Relaxed structures from a DFT study of interstitial C inside the layer in free-standing monolayer 2H-MoTe2

They can include metastable forms and reference structures, such as a clean host or a free molecule. Learned potentials proposed many of the starting structures, and made any amorphous part.

A slab (CMo36Te72, charge -1, net moment 1 μB), relaxed in r2SCAN+rVV10:
109
Lattice="21.2375 0 0 -10.6187 18.3922 0 0 0 20" pbc="T T F"
Te -1.769 5.148 8.146
Te -8.816 17.35 8.142
Te 3.549 2.031 8.216
Te 7.081 2.043 8.204
Te 10.613 2.044 8.207
Te 14.146 2.035 8.207
Te 0.038 2.065 8.213
Te 17.664 2.072 8.226
Te 1.764 5.123 8.214
Te 5.307 5.109 8.211
Te 8.848 5.11 8.21
Te 12.39 5.108 8.213
Te 15.933 5.124 8.213
Te -3.539 8.181 8.214
Te 0.002 8.182 8.213
Te 3.541 8.178 8.205
Te 7.08 8.175 8.209
Te 10.619 8.175 8.208
Te 14.157 8.179 8.208
Te -5.307 11.242 8.207
Te -1.768 11.245 8.208
Te 1.768 11.242 8.207
Te 5.306 11.236 8.206
Te 8.846 11.243 8.213
Te 12.391 11.238 8.206
Te -7.075 14.302 8.214
Te -3.535 14.305 8.207
Te 0 14.306 8.205
Te 3.537 14.304 8.215
Te 7.063 14.302 8.206
Te 10.631 14.303 8.213
Te 8.855 17.329 8.224
Te -5.303 17.367 8.213
Te -1.77 17.369 8.207
Te 1.767 17.372 8.214
Te 5.282 17.357 8.152
Mo 7.085 0.006 10
Mo 10.611 0.003 10
C 19.482 1.028 10
Mo 1.794 3.081 10.001
Mo 5.32 3.063 10
Mo 8.844 3.065 10
Mo 12.382 3.058 10.001
Mo 15.888 3.082 10.001
Mo -1.757 3.186 10.001
Mo -3.507 6.128 10.001
Mo -0.033 6.128 10.001
Mo 3.54 6.142 10
Mo 7.077 6.132 10
Mo 10.618 6.133 10
Mo 14.158 6.14 10.001
Mo -5.311 9.203 10.001
Mo -1.77 9.206 10.001
Mo 1.778 9.201 10
Mo 5.309 9.195 10
Mo 8.85 9.195 10
Mo 12.387 9.197 10
Mo -7.078 12.256 10
Mo -3.539 12.262 10
Mo 0.002 12.267 10
Mo 3.537 12.254 10
Mo 7.067 12.263 10
Mo 10.626 12.257 10
Mo -5.302 15.322 10
Mo -1.764 15.327 10
Mo 1.763 15.325 10
Mo 8.84 15.287 10
Mo -8.837 15.358 10
Mo 5.305 15.353 10
Mo -10.506 18.339 10
Mo 6.987 18.339 10.001
Mo -7.101 18.36 10
Mo 3.558 18.378 10
Te 3.549 2.03 11.785
Te 7.081 2.043 11.797
Te 10.613 2.044 11.794
Te 14.146 2.035 11.794
Te 0.038 2.064 11.789
Te 17.664 2.072 11.775
Te 1.764 5.123 11.788
Te 5.307 5.109 11.79
Te 8.848 5.11 11.791
Te 12.39 5.108 11.788
Te 15.933 5.123 11.788
Te -3.539 8.181 11.788
Te 0.002 8.182 11.788
Te 3.541 8.178 11.796
Te 7.08 8.175 11.792
Te 10.618 8.175 11.793
Te 14.157 8.179 11.793
Te -5.307 11.243 11.794
Te -1.768 11.245 11.793
Te 1.768 11.242 11.794
Te 5.306 11.236 11.794
Te 8.846 11.243 11.787
Te 12.391 11.238 11.794
Te -7.075 14.302 11.787
Te -3.535 14.305 11.793
Te 0 14.306 11.795
Te 3.537 14.304 11.786
Te 7.063 14.302 11.794
Te 10.631 14.303 11.787
Te 8.855 17.329 11.777
Te -5.303 17.368 11.788
Te -1.771 17.369 11.793
Te 1.767 17.371 11.786
Te 5.282 17.356 11.849
Te -1.769 5.148 11.856
Te -8.816 17.35 11.858

A slab (CMo36Te72, charge -1, net moment 1 μB), relaxed in HSE06:
109
Lattice="21.0747 0 0 -10.5374 18.2512 0 0 0 20" pbc="T T F"
Te -0.185 2.091 7.969
Te -5.186 17.191 8.124
Te 7.09 1.975 8.159
Te 10.557 2.017 8.2
Te 14.033 2.022 8.215
Te 17.505 2.043 8.225
Te 8.778 5.05 8.229
Te -1.793 5.096 8.219
Te 5.271 5.072 8.221
Te 12.284 5.072 8.213
Te 15.775 5.083 8.194
Te -3.513 8.12 8.225
Te 0.006 8.114 8.193
Te 7.015 8.119 8.222
Te 10.527 8.112 8.21
Te 14.041 8.118 8.216
Te 3.512 8.161 8.161
Te -5.259 11.146 8.2
Te -1.743 11.148 8.209
Te 1.759 11.151 8.226
Te 5.271 11.164 8.202
Te 8.783 11.163 8.225
Te 12.304 11.159 8.221
Te -6.989 14.193 8.21
Te -3.486 14.172 8.223
Te 0.019 14.185 8.197
Te 3.52 14.197 8.219
Te 7.009 14.192 8.194
Te 10.53 14.194 8.188
Te -1.724 17.219 8.231
Te 1.768 17.225 8.207
Te 5.259 17.236 8.194
Te 3.533 2.073 8.335
Te 1.764 5.017 8.322
Te -8.826 17.234 8.293
Te 8.777 17.235 8.265
Mo 10.574 0.003 9.999
Mo 17.497 0.013 9.999
Mo -0.098 0.324 10
C 1.954 0.878 10.001
Mo 1.343 2.816 10
Mo 5.473 3.021 10
Mo 8.804 2.986 9.999
Mo 12.285 3.039 9.999
Mo 19.306 3.038 10
Mo 15.759 3.077 9.999
Mo -0.067 6.131 9.999
Mo 7.029 6.089 9.999
Mo 10.538 6.085 9.999
Mo 14.042 6.087 9.999
Mo 17.512 6.082 9.999
Mo 3.569 6.229 10
Mo -5.274 9.139 9.999
Mo -1.729 9.131 9.999
Mo 1.757 9.108 9.999
Mo 8.78 9.13 9.999
Mo 12.283 9.125 9.999
Mo 5.245 9.156 9.999
Mo -3.506 12.138 9.999
Mo -6.988 12.162 10
Mo 0 12.178 9.999
Mo 3.528 12.168 9.999
Mo 7.005 12.183 9.999
Mo 10.551 12.187 9.999
Mo 8.769 15.122 10
Mo 12.302 15.126 10
Mo -5.228 15.228 10
Mo -1.718 15.179 10
Mo 1.754 15.203 9.999
Mo 5.278 15.226 9.999
Mo -6.822 18.113 10
Mo -3.51 18.222 10
Mo 3.515 18.233 9.999
Te 3.533 2.073 11.666
Te 1.764 5.018 11.678
Te -8.827 17.234 11.707
Te 8.777 17.235 11.734
Te 7.091 1.976 11.841
Te 10.558 2.018 11.799
Te 14.033 2.022 11.783
Te 17.504 2.043 11.774
Te -1.794 5.096 11.779
Te 5.271 5.073 11.779
Te 8.779 5.05 11.769
Te 12.284 5.072 11.785
Te 15.775 5.083 11.803
Te -3.513 8.12 11.773
Te 0.006 8.114 11.806
Te 7.015 8.119 11.776
Te 10.527 8.112 11.788
Te 14.041 8.118 11.782
Te 3.512 8.161 11.837
Te -5.259 11.146 11.799
Te -1.743 11.148 11.789
Te 1.759 11.151 11.773
Te 5.271 11.164 11.796
Te 8.782 11.163 11.773
Te 12.304 11.159 11.777
Te -6.989 14.192 11.79
Te -3.486 14.172 11.777
Te 0.02 14.185 11.802
Te 3.52 14.197 11.779
Te 7.009 14.191 11.804
Te 10.53 14.194 11.811
Te -1.724 17.219 11.768
Te 1.768 17.225 11.792
Te 5.258 17.236 11.805
Te -5.186 17.191 11.876
Te -0.185 2.091 12.031

A slab (CMo36Te72, charge -2), relaxed in r2SCAN+rVV10:
109
Lattice="21.2375 0 0 -10.6187 18.3922 0 0 0 20" pbc="T T F"
Te -0.183 2.152 7.923
Te -5.255 17.344 8.122
Te 7.103 2.024 8.183
Te 10.629 2.04 8.194
Te 14.153 2.034 8.215
Te 17.664 2.045 8.224
Te -1.784 5.144 8.224
Te 5.339 5.133 8.174
Te 8.855 5.102 8.223
Te 12.39 5.11 8.21
Te 15.916 5.12 8.186
Te -3.53 8.19 8.215
Te 0.009 8.195 8.173
Te 3.543 8.197 8.184
Te 7.074 8.19 8.217
Te 10.618 8.179 8.2
Te 14.163 8.179 8.21
Te -5.296 11.239 8.194
Te -1.757 11.245 8.202
Te 1.773 11.238 8.219
Te 5.304 11.247 8.19
Te 8.837 11.243 8.217
Te 12.402 11.245 8.224
Te -7.047 14.302 8.183
Te -3.526 14.298 8.221
Te 0.01 14.303 8.191
Te 3.546 14.309 8.218
Te 7.065 14.298 8.185
Te 10.615 14.275 8.175
Te -1.754 17.369 8.22
Te 1.775 17.363 8.203
Te 5.298 17.359 8.173
Te 3.549 2.12 8.299
Te 1.791 5.074 8.308
Te -8.906 17.329 8.3
Te 8.892 17.377 8.308
Mo 10.643 0.011 9.999
Mo -0.03 0.429 10.001
C 1.936 0.929 10.001
Mo 1.386 2.882 10.001
Mo 8.865 3.025 9.999
Mo -1.757 3.062 10
Mo 5.456 3.146 9.999
Mo 12.38 3.058 9.998
Mo 15.9 3.102 9.999
Mo 7.079 6.139 9.999
Mo 10.63 6.142 9.999
Mo 14.167 6.131 9.998
Mo 17.656 6.142 9.999
Mo -0.037 6.217 9.999
Mo 3.659 6.208 10
Mo -5.304 9.214 9.998
Mo -1.736 9.21 9.999
Mo 1.763 9.179 9.999
Mo 5.285 9.231 9.999
Mo 8.856 9.197 9.999
Mo 12.389 9.187 9.999
Mo -3.532 12.241 9.999
Mo -7.031 12.275 9.999
Mo 0 12.279 9.999
Mo 3.554 12.258 9.999
Mo 7.04 12.27 9.999
Mo 10.614 12.265 9.999
Mo 8.846 15.194 10
Mo 12.395 15.165 9.999
Mo -1.741 15.315 9.999
Mo 1.759 15.324 9.999
Mo 5.323 15.347 9.999
Mo -5.295 15.357 9.999
Mo -6.896 18.292 9.999
Mo -3.553 18.372 9.999
Mo 3.547 18.363 9.999
Mo 6.989 18.387 9.999
Te 3.551 2.12 11.7
Te 1.791 5.075 11.692
Te -8.905 17.327 11.7
Te 8.892 17.377 11.693
Te 7.103 2.024 11.815
Te 10.629 2.04 11.804
Te 14.153 2.035 11.783
Te 17.663 2.045 11.774
Te -1.784 5.145 11.774
Te 5.339 5.133 11.824
Te 8.856 5.102 11.775
Te 12.391 5.11 11.787
Te 15.916 5.12 11.811
Te -3.53 8.19 11.782
Te 0.008 8.195 11.825
Te 3.543 8.197 11.815
Te 7.075 8.19 11.781
Te 10.619 8.179 11.798
Te 14.163 8.179 11.787
Te -5.296 11.239 11.804
Te -1.757 11.245 11.795
Te 1.773 11.238 11.779
Te 5.304 11.247 11.809
Te 8.837 11.243 11.782
Te 12.402 11.245 11.774
Te -7.046 14.301 11.815
Te -3.526 14.298 11.777
Te 0.01 14.303 11.807
Te 3.545 14.309 11.78
Te 7.064 14.298 11.814
Te 10.615 14.274 11.825
Te -1.754 17.369 11.777
Te 1.775 17.363 11.795
Te 5.298 17.359 11.825
Te -5.255 17.343 11.875
Te -0.185 2.154 12.077

A slab (CMo36Te72, charge -2, net moment 2 μB), relaxed in r2SCAN+rVV10:
109
Lattice="21.2375 0 0 -10.6187 18.3922 0 0 0 20" pbc="T T F"
Te -0.14 2.195 7.958
Te -5.237 17.323 8.119
Te 5.269 17.332 8.149
Te 7.107 2.008 8.202
Te 10.634 2.033 8.196
Te 14.166 2.023 8.214
Te 5.3 5.111 8.191
Te 8.849 5.094 8.214
Te 12.389 5.102 8.219
Te 15.916 5.115 8.192
Te -1.802 5.186 8.18
Te -3.545 8.194 8.218
Te -0.004 8.196 8.19
Te 3.531 8.193 8.183
Te 7.07 8.167 8.222
Te 10.613 8.177 8.204
Te 14.153 8.178 8.204
Te -5.299 11.232 8.193
Te -1.763 11.241 8.196
Te 1.763 11.234 8.212
Te 5.298 11.232 8.198
Te 8.836 11.246 8.216
Te 12.398 11.251 8.225
Te -7.022 14.284 8.161
Te -3.519 14.287 8.223
Te 0.007 14.291 8.19
Te 3.53 14.291 8.216
Te 7.037 14.288 8.171
Te 10.61 14.307 8.206
Te -1.746 17.353 8.211
Te 1.77 17.355 8.209
Te 17.712 2.044 8.275
Te 3.541 2.082 8.266
Te 1.762 5.115 8.268
Te -8.882 17.333 8.308
Te 8.894 17.397 8.321
Mo 10.63 0.001 10
Mo 0.003 0.486 10
C 1.981 0.92 9.999
Mo 1.479 2.978 10
Mo 8.873 3.034 10
Mo 12.388 3.042 10
Mo 5.398 3.085 9.999
Mo 15.896 3.103 10.001
Mo -1.673 3.184 10.001
Mo 7.072 6.106 9.999
Mo 10.613 6.135 9.999
Mo 14.166 6.139 10
Mo 17.667 6.145 10
Mo -0.072 6.194 10
Mo 3.595 6.201 10
Mo -1.754 9.218 10
Mo 1.765 9.187 10
Mo 5.279 9.203 9.999
Mo 8.848 9.195 9.999
Mo 12.387 9.188 9.999
Mo 15.917 9.21 9.999
Mo -3.532 12.23 9.999
Mo 3.535 12.243 10
Mo -7.026 12.274 9.998
Mo -0.008 12.267 9.999
Mo 7.037 12.265 9.999
Mo 10.612 12.264 9.999
Mo 8.773 15.212 10
Mo 12.474 15.172 9.998
Mo -5.293 15.34 9.998
Mo -1.735 15.309 9.999
Mo 1.751 15.308 10
Mo 5.299 15.325 10
Mo -6.867 18.286 9.999
Mo -3.537 18.342 9.999
Mo 6.926 18.323 10.001
Mo 3.546 18.352 10.001
Te 17.713 2.044 11.727
Te 3.542 2.082 11.733
Te 1.763 5.115 11.732
Te -8.881 17.332 11.69
Te 8.894 17.397 11.679
Te 7.107 2.008 11.797
Te 10.633 2.032 11.804
Te 14.166 2.023 11.787
Te 5.3 5.111 11.808
Te 8.849 5.094 11.785
Te 12.389 5.103 11.78
Te 15.915 5.116 11.809
Te -1.802 5.187 11.821
Te -3.545 8.195 11.782
Te -0.004 8.196 11.81
Te 3.532 8.193 11.816
Te 7.07 8.167 11.777
Te 10.614 8.177 11.794
Te 14.152 8.179 11.794
Te -5.299 11.232 11.805
Te -1.763 11.241 11.802
Te 1.762 11.234 11.787
Te 5.298 11.232 11.801
Te 8.836 11.246 11.782
Te 12.398 11.251 11.773
Te -7.023 14.284 11.836
Te -3.52 14.287 11.775
Te 0.007 14.291 11.809
Te 3.53 14.291 11.784
Te 7.037 14.287 11.828
Te 10.611 14.306 11.792
Te -1.746 17.353 11.788
Te 1.769 17.355 11.791
Te -5.237 17.323 11.879
Te 5.268 17.332 11.852
Te -0.139 2.195 12.042

A slab (CMo36Te72, charge -2, net moment 2 μB), relaxed in HSE06:
109
Lattice="21.0747 0 0 -10.5374 18.2512 0 0 0 20" pbc="T T F"
Te -0.127 2.196 7.98
Te -5.184 17.193 8.122
Te 5.22 17.194 8.148
Te 7.079 1.984 8.189
Te 10.565 2.018 8.198
Te 14.066 2.008 8.222
Te 5.252 5.073 8.212
Te 8.785 5.053 8.217
Te 12.298 5.065 8.225
Te 15.792 5.08 8.196
Te -1.793 5.16 8.181
Te -3.521 8.136 8.225
Te -0.006 8.145 8.196
Te 3.503 8.144 8.18
Te 7.016 8.103 8.223
Te 10.531 8.117 8.212
Te 14.043 8.118 8.207
Te -5.257 11.147 8.197
Te 5.259 11.145 8.205
Te -1.749 11.16 8.197
Te 1.749 11.155 8.214
Te 8.768 11.163 8.219
Te 12.305 11.17 8.229
Te -6.953 14.174 8.155
Te -3.486 14.179 8.225
Te 0.011 14.183 8.191
Te 3.501 14.181 8.22
Te 6.971 14.175 8.168
Te 10.531 14.208 8.226
Te -1.721 17.219 8.213
Te 1.759 17.222 8.213
Te 17.584 2.033 8.292
Te 3.515 2.076 8.278
Te 1.737 5.101 8.26
Te -8.807 17.213 8.326
Te 8.822 17.272 8.337
Mo 10.555 0.003 9.996
Mo 0.012 0.501 10
C 1.979 0.919 9.995
Mo 1.485 2.995 9.998
Mo 5.396 3.027 9.994
Mo 8.818 3.008 9.995
Mo 12.3 3.019 9.999
Mo 15.775 3.089 10.002
Mo -1.657 3.19 10.002
Mo 7.027 6.064 9.995
Mo 10.533 6.085 9.996
Mo 14.059 6.098 9.999
Mo 17.528 6.101 10
Mo -0.079 6.158 9.999
Mo 3.536 6.179 9.996
Mo 1.753 9.127 9.997
Mo 5.24 9.128 9.996
Mo 8.774 9.129 9.996
Mo 12.296 9.122 9.996
Mo 15.789 9.143 9.997
Mo -1.741 9.158 9.997
Mo -3.502 12.138 9.995
Mo -6.968 12.183 9.996
Mo -0.008 12.176 9.996
Mo 3.507 12.151 9.997
Mo 6.987 12.17 9.998
Mo 10.531 12.165 9.997
Mo -8.658 15.059 9.997
Mo 8.672 15.096 10
Mo -5.243 15.223 9.994
Mo -1.714 15.19 9.994
Mo 1.737 15.191 9.997
Mo 5.251 15.204 10
Mo -6.799 18.151 9.994
Mo -3.494 18.203 9.994
Mo 3.518 18.208 10
Mo 6.848 18.175 10.003
Te 17.584 2.033 11.713
Te 3.518 2.075 11.713
Te 1.739 5.101 11.736
Te -8.803 17.212 11.669
Te 8.825 17.271 11.665
Te 7.078 1.984 11.801
Te 10.563 2.017 11.795
Te 14.063 2.008 11.779
Te 5.253 5.071 11.779
Te 8.784 5.052 11.775
Te 12.296 5.066 11.771
Te 15.791 5.083 11.804
Te -1.792 5.163 11.819
Te -3.521 8.138 11.77
Te -0.006 8.146 11.799
Te 3.503 8.144 11.813
Te 7.016 8.102 11.769
Te 10.531 8.117 11.78
Te 14.042 8.12 11.788
Te -5.256 11.148 11.794
Te 5.258 11.144 11.789
Te -1.75 11.161 11.794
Te 1.748 11.155 11.779
Te 8.769 11.162 11.776
Te 12.306 11.17 11.763
Te -6.951 14.174 11.836
Te -3.486 14.18 11.763
Te 0.009 14.182 11.8
Te 3.499 14.18 11.777
Te 6.971 14.173 11.831
Te 10.533 14.207 11.77
Te -1.723 17.218 11.777
Te 1.756 17.221 11.783
Te -5.184 17.193 11.866
Te 5.218 17.192 11.854
Te -0.124 2.196 12.02

A slab (CMo36Te72, charge -2), relaxed in HSE06:
109
Lattice="21.0747 0 0 -10.5374 18.2512 0 0 0 20" pbc="T T F"
Te -0.165 2.132 7.944
Te -5.194 17.203 8.136
Te 7.093 1.983 8.163
Te 10.563 2.026 8.205
Te 14.046 2.025 8.224
Te 17.521 2.046 8.226
Te -1.785 5.109 8.226
Te 5.271 5.083 8.227
Te 8.782 5.059 8.231
Te 12.29 5.078 8.217
Te 15.784 5.091 8.198
Te -3.504 8.129 8.225
Te 0.007 8.133 8.193
Te 7.014 8.126 8.222
Te 10.53 8.124 8.22
Te 14.048 8.123 8.217
Te 3.51 8.174 8.159
Te -5.247 11.145 8.205
Te -1.739 11.158 8.209
Te 1.756 11.161 8.225
Te 5.264 11.165 8.208
Te 8.77 11.168 8.222
Te 12.31 11.171 8.231
Te -6.944 14.171 8.163
Te -3.479 14.182 8.229
Te 0.019 14.193 8.198
Te 3.513 14.204 8.225
Te 6.977 14.179 8.159
Te 10.534 14.199 8.226
Te -1.721 17.227 8.229
Te 1.769 17.233 8.209
Te 5.261 17.233 8.193
Te 3.531 2.098 8.328
Te 1.769 5.058 8.311
Te -8.825 17.2 8.328
Te 8.805 17.245 8.31
Mo 10.575 0.009 10.002
Mo 17.477 0.025 10.001
Mo -0.048 0.431 10
C 1.926 0.924 9.999
Mo 1.365 2.88 10
Mo 5.472 3.029 10
Mo 8.809 2.997 10.001
Mo 12.293 3.046 10.002
Mo -1.756 3.05 10.001
Mo 15.777 3.087 10.001
Mo 7.035 6.101 10.001
Mo 10.542 6.09 10.002
Mo 14.048 6.093 10.002
Mo 17.516 6.099 10.001
Mo -0.057 6.158 10.001
Mo 3.568 6.252 10.001
Mo -5.265 9.137 10.002
Mo -1.726 9.146 10.002
Mo 1.759 9.124 10.001
Mo 8.77 9.14 10.002
Mo 12.298 9.131 10.002
Mo 5.242 9.156 10.001
Mo -3.494 12.143 10.002
Mo -6.965 12.178 10.001
Mo 0 12.186 10.002
Mo 3.519 12.172 10.002
Mo 6.993 12.188 10.001
Mo 10.535 12.163 10.001
Mo -8.661 15.052 10
Mo 8.671 15.09 10.001
Mo -5.232 15.222 10.001
Mo -1.711 15.192 10.002
Mo 1.748 15.212 10.002
Mo 5.279 15.221 10.001
Mo -6.829 18.147 10
Mo -3.498 18.226 10.001
Mo 3.517 18.228 10.002
Te 3.53 2.097 11.672
Te 1.769 5.057 11.69
Te -8.825 17.2 11.672
Te 8.805 17.245 11.691
Te 7.093 1.983 11.839
Te 10.563 2.026 11.798
Te 14.047 2.025 11.779
Te 17.522 2.046 11.776
Te -1.785 5.108 11.776
Te 5.271 5.083 11.775
Te 8.782 5.059 11.772
Te 12.29 5.078 11.786
Te 15.784 5.091 11.805
Te -3.504 8.129 11.779
Te 0.007 8.132 11.81
Te 7.014 8.126 11.781
Te 10.53 8.124 11.783
Te 14.048 8.123 11.786
Te 3.51 8.174 11.843
Te -5.247 11.145 11.798
Te -1.739 11.158 11.795
Te 1.757 11.161 11.778
Te 5.264 11.165 11.795
Te 8.771 11.169 11.781
Te 12.31 11.171 11.772
Te -6.945 14.172 11.838
Te -3.48 14.183 11.774
Te 0.019 14.193 11.805
Te 3.514 14.204 11.778
Te 6.978 14.179 11.843
Te 10.534 14.2 11.775
Te -1.722 17.228 11.774
Te 1.769 17.233 11.795
Te 5.262 17.233 11.81
Te -5.195 17.203 11.865
Te -0.165 2.131 12.056

A slab (CMo36Te72, charge +2), relaxed in HSE06:
109
Lattice="21.0747 0 0 -10.5374 18.2512 0 0 0 20" pbc="T T F"
Te -0.127 2.101 8.103
Te -5.128 17.155 8.1
Te 3.518 1.976 8.244
Te 7.034 1.994 8.221
Te 10.537 2.029 8.2
Te 14.024 2.04 8.212
Te 17.503 2.058 8.21
Te 1.714 5.036 8.219
Te 5.245 5.041 8.201
Te -1.812 5.107 8.21
Te 8.765 5.063 8.215
Te 12.268 5.083 8.21
Te 15.762 5.095 8.198
Te -3.536 8.128 8.212
Te -0.01 8.106 8.201
Te 3.504 8.083 8.219
Te 7.02 8.099 8.214
Te 10.523 8.119 8.204
Te 14.026 8.127 8.21
Te -1.741 11.139 8.209
Te 1.772 11.138 8.214
Te 5.283 11.145 8.21
Te -5.27 11.153 8.2
Te 8.789 11.164 8.213
Te 12.291 11.171 8.215
Te -6.991 14.203 8.221
Te -3.467 14.159 8.218
Te 0.034 14.176 8.2
Te 3.534 14.191 8.213
Te 7.046 14.217 8.219
Te 10.55 14.23 8.201
Te -1.702 17.217 8.218
Te 1.778 17.232 8.209
Te 5.27 17.249 8.202
Te -8.732 17.257 8.244
Te 8.792 17.291 8.219
Mo 10.57 0.01 10
Mo 14.061 0.005 10
Mo 17.545 0.036 10
Mo -0.01 0.198 10
C 2.076 0.835 10
Mo 1.578 2.954 10
Mo 5.26 3.013 10
Mo 8.781 3.025 10
Mo 12.268 3.053 10
Mo 15.767 3.08 10
Mo 19.287 3.062 10
Mo 3.491 6.031 10
Mo -0.041 6.084 10
Mo 6.993 6.06 10
Mo 10.515 6.096 10
Mo 14.023 6.099 10
Mo 17.51 6.098 10
Mo -1.755 9.114 10
Mo 1.745 9.1 10
Mo 5.267 9.11 10
Mo 8.778 9.127 10
Mo 12.272 9.138 10
Mo 15.784 9.142 10
Mo -3.505 12.135 10
Mo -7.01 12.175 10
Mo 0.016 12.158 10
Mo 3.532 12.156 10
Mo 7.037 12.177 10
Mo 10.542 12.206 10
Mo -8.761 15.229 10
Mo -5.214 15.222 10
Mo -1.709 15.182 10
Mo 1.774 15.2 10
Mo 5.285 15.231 10
Mo 8.816 15.255 10
Mo -6.743 18.089 10
Mo -3.497 18.197 10
Te 3.518 1.976 11.757
Te 7.034 1.994 11.779
Te 10.537 2.029 11.8
Te 14.024 2.04 11.787
Te 17.503 2.058 11.789
Te 1.714 5.036 11.781
Te 5.245 5.041 11.799
Te -1.812 5.107 11.79
Te 8.765 5.063 11.785
Te 12.268 5.083 11.79
Te 15.762 5.095 11.802
Te -3.536 8.129 11.787
Te -0.01 8.106 11.798
Te 3.504 8.083 11.781
Te 7.02 8.099 11.786
Te 10.523 8.119 11.796
Te 14.026 8.127 11.79
Te -1.741 11.139 11.79
Te 1.772 11.138 11.785
Te 5.283 11.145 11.789
Te -5.27 11.153 11.8
Te 8.789 11.164 11.786
Te 12.291 11.171 11.785
Te -6.991 14.203 11.779
Te -3.467 14.159 11.782
Te 0.034 14.176 11.799
Te 3.534 14.19 11.786
Te 7.046 14.217 11.781
Te 10.55 14.23 11.799
Te -1.702 17.216 11.782
Te 1.778 17.232 11.79
Te 5.27 17.249 11.797
Te -8.732 17.257 11.756
Te 8.792 17.291 11.781
Te -0.127 2.101 11.896
Te -5.127 17.155 11.9

A slab (CMo36Te72, charge +1, net moment 1 μB), relaxed in HSE06:
109
Lattice="21.0747 0 0 -10.5374 18.2512 0 0 0 20" pbc="T T F"
Te -8.679 17.177 8.118
Te 0.005 2.004 8.237
Te 3.515 2.004 8.222
Te 7.023 2.029 8.203
Te 10.517 2.035 8.211
Te 14.008 2.037 8.213
Te 17.462 2.083 8.163
Te -1.783 5.074 8.186
Te 1.736 5.059 8.207
Te 5.256 5.065 8.216
Te 8.765 5.078 8.212
Te 12.269 5.084 8.207
Te 15.776 5.102 8.212
Te -3.521 8.116 8.207
Te -0.007 8.1 8.22
Te 3.509 8.107 8.213
Te 7.016 8.117 8.207
Te 10.522 8.122 8.212
Te 14.034 8.125 8.211
Te -5.261 11.147 8.211
Te -1.749 11.148 8.212
Te 1.761 11.15 8.21
Te 5.271 11.159 8.213
Te 8.779 11.167 8.217
Te 12.292 11.154 8.204
Te -6.996 14.172 8.219
Te -3.492 14.183 8.204
Te 0.008 14.191 8.212
Te 3.519 14.206 8.22
Te 7.025 14.218 8.209
Te 10.56 14.204 8.223
Te -5.235 17.224 8.219
Te -1.746 17.233 8.211
Te 1.749 17.241 8.208
Te 8.805 17.247 8.239
Te 5.252 17.256 8.185
Mo 7.044 0.009 10
Mo 10.538 0.005 10
Mo 14.041 0.003 10
Mo 17.5 0.057 10
C 19.531 0.893 9.999
Mo 1.751 3.033 9.999
Mo 5.269 3.029 9.999
Mo 8.762 3.048 9.999
Mo 12.263 3.059 10
Mo 15.758 3.071 10
Mo 19.236 3.065 10
Mo -0.025 6.054 10
Mo 3.489 6.073 9.999
Mo 7.01 6.092 9.999
Mo 10.52 6.094 10
Mo 14.02 6.1 10
Mo 17.552 6.091 10
Mo -1.765 9.119 10
Mo 1.756 9.121 10
Mo 5.267 9.126 10
Mo 8.766 9.134 10
Mo 12.279 9.138 10
Mo 15.802 9.123 10
Mo 14.052 12.146 10
Mo -3.503 12.164 10
Mo 0.009 12.162 10
Mo 3.516 12.168 10
Mo 7.023 12.192 10
Mo 10.549 12.173 10
Mo -8.741 15.229 10
Mo -5.236 15.19 10
Mo -1.749 15.202 10
Mo 1.757 15.219 10
Mo 5.281 15.246 10
Mo 8.789 15.217 10
Mo -10.318 18.127 10
Mo -7.023 18.207 10
Te 0.005 2.005 11.762
Te 3.515 2.004 11.777
Te 7.023 2.03 11.796
Te 10.517 2.035 11.789
Te 14.008 2.037 11.786
Te 17.462 2.083 11.836
Te -1.783 5.074 11.814
Te 1.736 5.059 11.792
Te 5.256 5.065 11.783
Te 8.765 5.078 11.787
Te 12.269 5.084 11.792
Te 15.776 5.102 11.787
Te -3.521 8.116 11.793
Te -0.007 8.1 11.78
Te 3.509 8.106 11.786
Te 7.016 8.116 11.792
Te 10.522 8.122 11.788
Te 14.033 8.125 11.788
Te -5.261 11.146 11.789
Te -1.749 11.148 11.788
Te 1.761 11.15 11.79
Te 5.271 11.159 11.787
Te 8.779 11.167 11.784
Te 12.292 11.154 11.797
Te -6.996 14.172 11.782
Te -3.492 14.183 11.797
Te 0.008 14.191 11.788
Te 3.519 14.206 11.78
Te 7.025 14.218 11.792
Te 10.56 14.204 11.778
Te -5.235 17.224 11.781
Te -1.746 17.234 11.789
Te 1.749 17.242 11.792
Te 8.805 17.246 11.761
Te 5.252 17.257 11.815
Te -8.679 17.178 11.882
